Relaxed structures from a DFT study of Ti(NMe2)4 adsorbed on β-Si3N4(0001) with 6.0 NH2 and 6.0 NH per nm²

They can include metastable forms and reference structures, such as a clean host or a free molecule. Learned potentials proposed many of the starting structures, and made any amorphous part.

A slab (C8H69N73Si45Ti), relaxed in r2SCAN+rVV10 with the first 60 atoms held:
196
Lattice="13.1581 0 0 -6.5791 11.3953 0 0 0 33" pbc="T T F"
H 10.907 0.976 5
H 6.859 1.361 5
H 1.971 1.461 5
H 4.328 4.775 5
H 0.28 5.159 5
H 8.55 5.26 5
H -2.251 8.573 5
H 6.859 8.957 5
H 1.971 9.058 5
H 4.546 1.866 5.36
H -0.657 2.727 5.36
H 9.268 3.005 5.359
H -2.033 5.664 5.36
H 5.922 6.525 5.36
H 2.689 6.803 5.359
H 4.546 9.463 5.36
H -0.657 10.323 5.36
H -3.89 10.602 5.359
N 8.772 0 6.197
Si 10.487 0.212 6.197
Si 7.731 1.379 6.197
Si 1.52 2.207 6.197
N -0.203 2.392 6.197
N 4.609 2.426 6.197
N 8.752 2.779 6.197
N 2.193 3.798 6.197
Si 3.908 4.011 6.197
Si 1.152 5.177 6.197
Si 8.099 6.006 6.197
N -1.97 6.225 6.197
N 6.376 6.191 6.197
N 2.173 6.577 6.197
N -4.386 7.597 6.197
Si -2.672 7.809 6.197
Si 7.731 8.975 6.197
Si 1.52 9.804 6.197
N -0.203 9.989 6.197
N 4.609 10.023 6.197
N -4.406 10.375 6.197
N 4.386 0 7.649
N 10.985 1.02 7.649
N 1.97 1.372 7.649
N 6.782 1.406 7.649
Si 5.059 1.591 7.649
Si -1.152 2.42 7.649
Si 9.251 3.586 7.649
N -2.193 3.799 7.649
N 4.406 4.818 7.649
N 0.203 5.205 7.649
N 8.549 5.171 7.649
Si -1.52 5.389 7.649
Si 5.427 6.218 7.649
Si 2.672 7.384 7.649
N 4.386 7.597 7.649
N -2.173 8.617 7.649
N 1.97 8.969 7.649
N 6.782 9.003 7.649
Si 5.059 9.188 7.649
Si -1.152 10.017 7.649
Si -3.908 11.183 7.649
N 8.772 0 9.132
Si 10.493 0.2 9.102
Si 7.738 1.391 9.102
Si 1.506 2.209 9.101
N -0.219 2.392 9.095
N 4.617 2.413 9.094
N 8.761 2.792 9.095
N 2.193 3.799 9.129
Si 3.913 3.999 9.102
Si 1.159 5.189 9.102
Si 8.085 6.006 9.102
N -1.962 6.212 9.095
N 6.36 6.19 9.095
N 2.181 6.591 9.095
N -4.386 7.597 9.132
Si -2.665 7.797 9.102
Si 7.738 8.987 9.102
Si 1.506 9.805 9.102
N -0.219 9.989 9.095
N 4.617 10.009 9.095
N -4.399 10.389 9.095
N 4.384 0.002 10.649
N 10.991 1.002 10.557
N 1.951 1.377 10.555
N 6.795 1.421 10.556
Si 5.074 1.588 10.556
Si -1.161 2.408 10.557
Si 9.249 3.603 10.556
N 4.411 4.799 10.556
N 0.218 5.22 10.556
N 8.533 5.175 10.557
Si -1.501 5.387 10.557
Si 5.415 6.204 10.557
Si 2.666 7.399 10.557
N -2.17 8.601 10.557
N 1.951 8.973 10.556
N 6.793 9.015 10.557
Si 5.074 9.182 10.556
Si -1.165 10.007 10.556
Si -3.914 11.2 10.557
N -2.191 3.799 10.651
N 4.385 7.595 10.65
N -0.156 2.416 11.941
N 4.564 2.453 11.938
N 8.756 2.726 11.939
N 6.425 6.218 11.936
N -2.019 6.254 11.937
N 2.173 6.525 11.941
N -0.16 10.021 11.938
N 4.559 10.047 11.939
N -4.408 10.321 11.937
Si 10.475 0.225 12.017
Si 7.725 1.365 12.017
Si 1.54 2.21 12.02
Si 3.898 4.026 12.023
Si 1.143 5.161 12.024
Si 8.118 6.008 12.019
Si -2.683 7.827 12.019
Si 7.721 8.959 12.02
Si 1.534 9.809 12.016
N 8.771 0.001 12.183
N 2.193 3.799 12.181
N -4.387 7.598 12.188
H 4.137 1.818 12.613
H 9.513 2.679 12.62
H -0.49 3.107 12.614
H -2.43 5.621 12.621
H 2.937 6.47 12.614
H 6.079 6.886 12.623
H 4.14 9.414 12.62
H -3.654 10.283 12.622
H -0.499 10.699 12.619
N 10.921 1.126 13.425
N 6.721 1.302 13.425
N 2.108 1.378 13.417
N 4.342 4.922 13.422
N 0.138 5.089 13.419
N 8.677 5.175 13.431
N -2.241 8.728 13.43
N 6.721 8.892 13.431
N 2.089 8.971 13.424
H 11.903 1.334 13.537
H 6.054 2.053 13.536
H 1.772 8.018 13.533
H 1.79 0.433 13.573
H 8.361 4.224 13.56
H 5.319 5.124 13.572
H -0.531 5.83 13.565
H -1.259 8.928 13.559
H 6.055 9.64 13.561
H 10.512 0.789 14.285
H 7.223 1.123 14.285
H 2.164 1.921 14.271
H 3.846 4.712 14.281
H 0.567 4.771 14.281
H 8.601 5.71 14.284
H -2.663 8.389 14.284
H 7.223 8.689 14.285
H 1.995 9.493 14.284
H -1.103 3.263 15.048
H 3.294 6.939 15.002
H 4.283 1.188 15.066
H 0.173 2.079 15.339
H 1.64 6.43 15.375
H 4.792 2.818 15.526
C -0.443 2.842 15.818
C 2.635 6.574 15.8
C 4.347 1.895 15.904
H 2.169 0.277 16.053
H 5.193 5.696 16.062
H -1.01 5.441 16.194
N 0.382 3.871 16.414
N 3.131 5.338 16.361
N 3.04 2.159 16.467
H -1.085 2.353 16.568
H 2.577 7.368 16.564
H 5.027 1.462 16.654
C 2.368 0.95 16.899
C 4.481 5.478 16.872
Ti 2.211 3.791 17.003
C -0.426 4.934 16.977
H 1.405 1.184 17.366
H 4.808 4.558 17.367
H 0.198 5.69 17.461
H 2.968 0.392 17.633
H 4.553 6.295 17.605
H -1.137 4.556 17.727
H 2.159 6.064 18.822
N 2.288 3.969 18.924
H 2.494 1.937 19.412
C 2.188 5.262 19.564
C 2.4 2.909 19.897
H 1.282 5.344 20.185
H 3.048 5.451 20.225
H 3.283 3.045 20.541
H 1.523 2.87 20.563

A slab (C8H69N73Si45Ti), relaxed in r2SCAN+rVV10 with the first 60 atoms held:
196
Lattice="13.1581 0 0 -6.5791 11.3953 0 0 0 33" pbc="T T F"
H 10.907 0.976 5
H 6.859 1.361 5
H 1.971 1.461 5
H 4.328 4.775 5
H 0.28 5.159 5
H 8.55 5.26 5
H -2.251 8.573 5
H 6.859 8.957 5
H 1.971 9.058 5
H 4.546 1.866 5.36
H -0.657 2.727 5.36
H 9.268 3.005 5.359
H -2.033 5.664 5.36
H 5.922 6.525 5.36
H 2.689 6.803 5.359
H 4.546 9.463 5.36
H -0.657 10.323 5.36
H -3.89 10.602 5.359
N 8.772 0 6.197
Si 10.487 0.212 6.197
Si 7.731 1.379 6.197
Si 1.52 2.207 6.197
N -0.203 2.392 6.197
N 4.609 2.426 6.197
N 8.752 2.779 6.197
N 2.193 3.798 6.197
Si 3.908 4.011 6.197
Si 1.152 5.177 6.197
Si 8.099 6.006 6.197
N -1.97 6.225 6.197
N 6.376 6.191 6.197
N 2.173 6.577 6.197
N -4.386 7.597 6.197
Si -2.672 7.809 6.197
Si 7.731 8.975 6.197
Si 1.52 9.804 6.197
N -0.203 9.989 6.197
N 4.609 10.023 6.197
N -4.406 10.375 6.197
N 4.386 0 7.649
N 10.985 1.02 7.649
N 1.97 1.372 7.649
N 6.782 1.406 7.649
Si 5.059 1.591 7.649
Si -1.152 2.42 7.649
Si 9.251 3.586 7.649
N -2.193 3.799 7.649
N 4.406 4.818 7.649
N 0.203 5.205 7.649
N 8.549 5.171 7.649
Si -1.52 5.389 7.649
Si 5.427 6.218 7.649
Si 2.672 7.384 7.649
N 4.386 7.597 7.649
N -2.173 8.617 7.649
N 1.97 8.969 7.649
N 6.782 9.003 7.649
Si 5.059 9.188 7.649
Si -1.152 10.017 7.649
Si -3.908 11.183 7.649
N 8.772 0 9.13
Si 10.493 0.2 9.103
Si 7.739 1.39 9.101
Si 1.505 2.208 9.102
N -0.219 2.391 9.096
N 4.617 2.413 9.095
N 8.76 2.792 9.094
N 2.193 3.798 9.132
Si 3.914 3.999 9.102
Si 1.159 5.189 9.102
Si 8.084 6.006 9.102
N -1.962 6.21 9.095
N 6.359 6.19 9.096
N 2.18 6.59 9.095
N -4.387 7.597 9.132
Si -2.665 7.797 9.101
Si 7.738 8.987 9.102
Si 1.506 9.805 9.102
N -0.219 9.989 9.094
N 4.617 10.01 9.095
N -4.399 10.389 9.095
N 4.387 0.001 10.649
N 10.99 0.999 10.558
N 1.953 1.376 10.557
N 6.796 1.421 10.554
Si 5.077 1.588 10.556
Si -1.164 2.405 10.558
Si 9.245 3.6 10.557
N 4.41 4.802 10.557
N 0.215 5.216 10.557
N 8.53 5.174 10.557
Si -1.505 5.383 10.556
Si 5.414 6.208 10.556
Si 2.665 7.402 10.557
N -2.168 8.599 10.556
N 1.949 8.973 10.556
N 6.795 9.017 10.557
Si 5.074 9.185 10.557
Si -1.163 10.005 10.555
Si -3.91 11.199 10.556
N 10.964 3.796 10.65
N 4.384 7.598 10.65
N -0.155 2.418 11.938
N 4.561 2.455 11.937
N 8.751 2.725 11.94
N -2.019 6.247 11.938
N 6.419 6.221 11.939
N 2.172 6.52 11.936
N -0.159 10.016 11.938
N 4.563 10.048 11.941
N -4.402 10.322 11.939
Si 10.476 0.227 12.025
Si 7.723 1.36 12.019
Si 1.539 2.208 12.02
Si 3.896 4.027 12.02
Si 1.142 5.159 12.02
Si 8.114 6.009 12.018
Si -2.683 7.821 12.016
Si 7.725 8.96 12.018
Si 1.536 9.805 12.022
N 2.192 3.798 12.188
N -4.387 7.597 12.184
N 2.193 11.394 12.181
H 4.15 1.821 12.621
H 9.515 2.669 12.614
H -0.5 3.089 12.624
H -2.439 5.615 12.619
H 2.924 6.485 12.623
H 6.081 6.899 12.62
H 4.135 9.414 12.615
H -3.645 10.275 12.62
H -0.494 10.705 12.611
N 10.916 1.127 13.425
N 6.717 1.287 13.414
N 2.098 1.375 13.431
N 4.339 4.926 13.431
N 0.142 5.093 13.431
N 8.672 5.172 13.425
N -2.234 8.721 13.424
N 6.723 8.898 13.426
N 2.089 8.97 13.421
H 8.362 4.216 13.537
H -1.251 8.926 13.532
H 6.054 9.647 13.54
H 1.781 0.424 13.559
H 11.892 1.333 13.576
H 6.054 2.033 13.565
H 5.32 5.129 13.562
H -0.525 5.841 13.559
H 1.773 8.023 13.565
H 10.425 0.907 14.284
H 7.149 0.962 14.27
H 2.016 1.91 14.285
H 3.912 4.595 14.285
H 0.643 4.892 14.285
H 8.584 5.694 14.286
H -2.638 8.377 14.285
H 7.222 8.713 14.286
H 2.137 9.504 14.283
H 4.305 8.844 15.045
H -1.158 10.897 15.021
H 9.963 3.096 15.08
H 8.286 2.608 15.34
H 4.708 10.521 15.442
H -0.014 9.639 15.504
C 9.249 2.744 15.836
C 4.312 9.589 15.851
C -0.592 10.491 15.869
H 5.684 1.788 15.988
H 2.235 7.841 16.063
H 11.766 1.887 16.272
N 6.866 0.094 16.439
N 9.696 1.506 16.439
N 2.985 9.793 16.387
H 9.145 3.545 16.587
H 5.006 9.225 16.627
H -1.32 10.127 16.61
C 6.153 1.287 16.848
C 2.4 8.56 16.88
C 11.009 1.652 17.036
Ti 2.104 11.37 17.008
H 6.832 2.008 17.316
H 1.435 8.751 17.358
H 11.32 0.727 17.531
H 5.357 1.058 17.571
H 3.05 8.075 17.623
H 11.032 2.457 17.785
H 4.024 10.224 18.895
N 2.171 11.215 18.932
H 6.902 0.722 19.36
C 3.304 10.627 19.612
C 7.763 0.293 19.873
H 3.83 11.359 20.244
H 2.992 9.801 20.27
H 8.174 1.065 20.543
H 0.815 10.872 20.514

A slab (C8H69N73Si45Ti), relaxed in r2SCAN+rVV10 with the first 60 atoms held:
196
Lattice="13.1581 0 0 -6.5791 11.3953 0 0 0 33" pbc="T T F"
H 10.907 0.976 5
H 6.859 1.361 5
H 1.971 1.461 5
H 4.328 4.775 5
H 0.28 5.159 5
H 8.55 5.26 5
H -2.251 8.573 5
H 6.859 8.957 5
H 1.971 9.058 5
H 4.546 1.866 5.36
H -0.657 2.727 5.36
H 9.268 3.005 5.359
H -2.033 5.664 5.36
H 5.922 6.525 5.36
H 2.689 6.803 5.359
H 4.546 9.463 5.36
H -0.657 10.323 5.36
H -3.89 10.602 5.359
N 8.772 0 6.197
Si 10.487 0.212 6.197
Si 7.731 1.379 6.197
Si 1.52 2.207 6.197
N -0.203 2.392 6.197
N 4.609 2.426 6.197
N 8.752 2.779 6.197
N 2.193 3.798 6.197
Si 3.908 4.011 6.197
Si 1.152 5.177 6.197
Si 8.099 6.006 6.197
N -1.97 6.225 6.197
N 6.376 6.191 6.197
N 2.173 6.577 6.197
N -4.386 7.597 6.197
Si -2.672 7.809 6.197
Si 7.731 8.975 6.197
Si 1.52 9.804 6.197
N -0.203 9.989 6.197
N 4.609 10.023 6.197
N -4.406 10.375 6.197
N 4.386 0 7.649
N 10.985 1.02 7.649
N 1.97 1.372 7.649
N 6.782 1.406 7.649
Si 5.059 1.591 7.649
Si -1.152 2.42 7.649
Si 9.251 3.586 7.649
N -2.193 3.799 7.649
N 4.406 4.818 7.649
N 0.203 5.205 7.649
N 8.549 5.171 7.649
Si -1.52 5.389 7.649
Si 5.427 6.218 7.649
Si 2.672 7.384 7.649
N 4.386 7.597 7.649
N -2.173 8.617 7.649
N 1.97 8.969 7.649
N 6.782 9.003 7.649
Si 5.059 9.188 7.649
Si -1.152 10.017 7.649
Si -3.908 11.183 7.649
N 8.772 0 9.133
Si 10.493 0.2 9.102
Si 7.737 1.39 9.103
Si 1.505 2.208 9.102
N -0.219 2.393 9.095
N 4.618 2.414 9.095
N 8.76 2.792 9.094
N 2.194 3.798 9.134
Si 3.915 3.999 9.106
Si 1.159 5.189 9.103
Si 8.084 6.006 9.102
N -1.961 6.212 9.094
N 6.359 6.189 9.096
N 2.182 6.59 9.095
N -4.386 7.597 9.132
Si -2.665 7.797 9.102
Si 7.738 8.987 9.101
Si 1.506 9.804 9.102
N -0.218 9.988 9.094
N 4.617 10.01 9.095
N -4.398 10.388 9.092
N 4.387 0.001 10.644
N 10.991 1.003 10.557
N 1.948 1.374 10.555
N 6.795 1.422 10.558
Si 5.075 1.588 10.557
Si -1.165 2.41 10.556
Si 9.246 3.602 10.555
N -2.194 3.8 10.646
N 4.412 4.798 10.565
N 0.218 5.219 10.559
N 8.53 5.174 10.554
Si -1.502 5.386 10.555
Si 5.418 6.204 10.561
Si 2.67 7.398 10.558
N -2.166 8.599 10.556
N 1.952 8.971 10.556
N 6.795 9.017 10.555
Si 5.075 9.183 10.556
Si -1.163 10.006 10.555
Si -3.91 11.198 10.551
N 4.388 7.595 10.651
N -0.161 2.427 11.937
N 4.555 2.445 11.942
N 8.757 2.723 11.936
N 6.427 6.221 11.943
N -2.018 6.251 11.935
N 2.182 6.517 11.94
N -0.158 10.021 11.937
N 4.558 10.049 11.937
N -4.39 10.31 11.927
Si 10.476 0.227 12.02
Si 7.724 1.364 12.021
Si 1.532 2.204 12.02
Si 3.896 4.022 12.031
Si 1.145 5.16 12.024
Si 8.123 6.006 12.019
Si -2.68 7.824 12.019
Si 7.727 8.959 12.015
Si 1.536 9.807 12.016
N 8.771 0.001 12.184
N 2.19 3.793 12.196
N -4.385 7.596 12.187
H 4.133 1.807 12.616
H 9.515 2.677 12.616
H -0.498 3.107 12.619
H -2.442 5.616 12.612
H 2.939 6.47 12.621
H 6.089 6.904 12.62
H 4.145 9.416 12.622
H -3.631 10.261 12.606
H -0.498 10.697 12.619
N 10.917 1.128 13.427
N 2.079 1.33 13.405
N 6.725 1.302 13.431
N 4.351 4.918 13.439
N 0.135 5.111 13.426
N 8.708 5.167 13.411
N -2.239 8.725 13.427
N 6.725 8.915 13.422
N 2.091 8.97 13.424
H 1.78 0.367 13.467
H 5.335 5.134 13.525
H -0.542 5.855 13.524
H 1.775 8.018 13.542
H 6.062 9.669 13.536
H 11.896 1.339 13.558
H 6.061 2.053 13.561
H 8.399 4.216 13.553
H -1.259 8.93 13.563
H 10.49 0.804 14.284
H 7.224 1.099 14.287
H 1.959 1.808 14.287
H 3.999 4.547 14.315
H 0.627 4.943 14.291
H 8.691 5.697 14.27
H -2.675 8.407 14.282
H 7.223 8.727 14.28
H 1.992 9.499 14.28
H 6.696 6.38 14.911
H 4.186 2.369 15.027
H 1.959 3.595 15.132
H 3.294 6.53 15.346
H 5.518 7.367 15.774
C 6.379 6.711 15.91
H 1.726 7.096 15.944
H 7.519 4.236 16.048
H 3.139 8.172 15.97
C 4.273 2.537 16.111
C 2.813 7.134 16.126
C 2.12 3.6 16.222
H 5.334 2.652 16.345
H 7.201 7.318 16.329
N 3.523 3.695 16.549
H 3.916 1.619 16.604
H 1.671 2.677 16.623
H 1.569 4.446 16.64
N 6.06 5.597 16.769
C 7.195 4.727 16.98
H 8.061 5.285 17.371
Ti 4.329 5.167 17.483
N 3.148 6.657 17.45
H 6.954 3.945 17.705
H 1.418 7.368 18.424
C 2.515 7.415 18.5
H 2.796 8.478 18.456
H 3.439 2.816 19.246
N 4.565 4.574 19.281
H 2.803 7.024 19.476
H 5.798 6.24 19.618
C 4.068 3.385 19.931
C 5.422 5.359 20.145
H 4.89 2.734 20.267
H 6.291 4.777 20.49
H 3.471 3.632 20.822
H 4.885 5.706 21.04
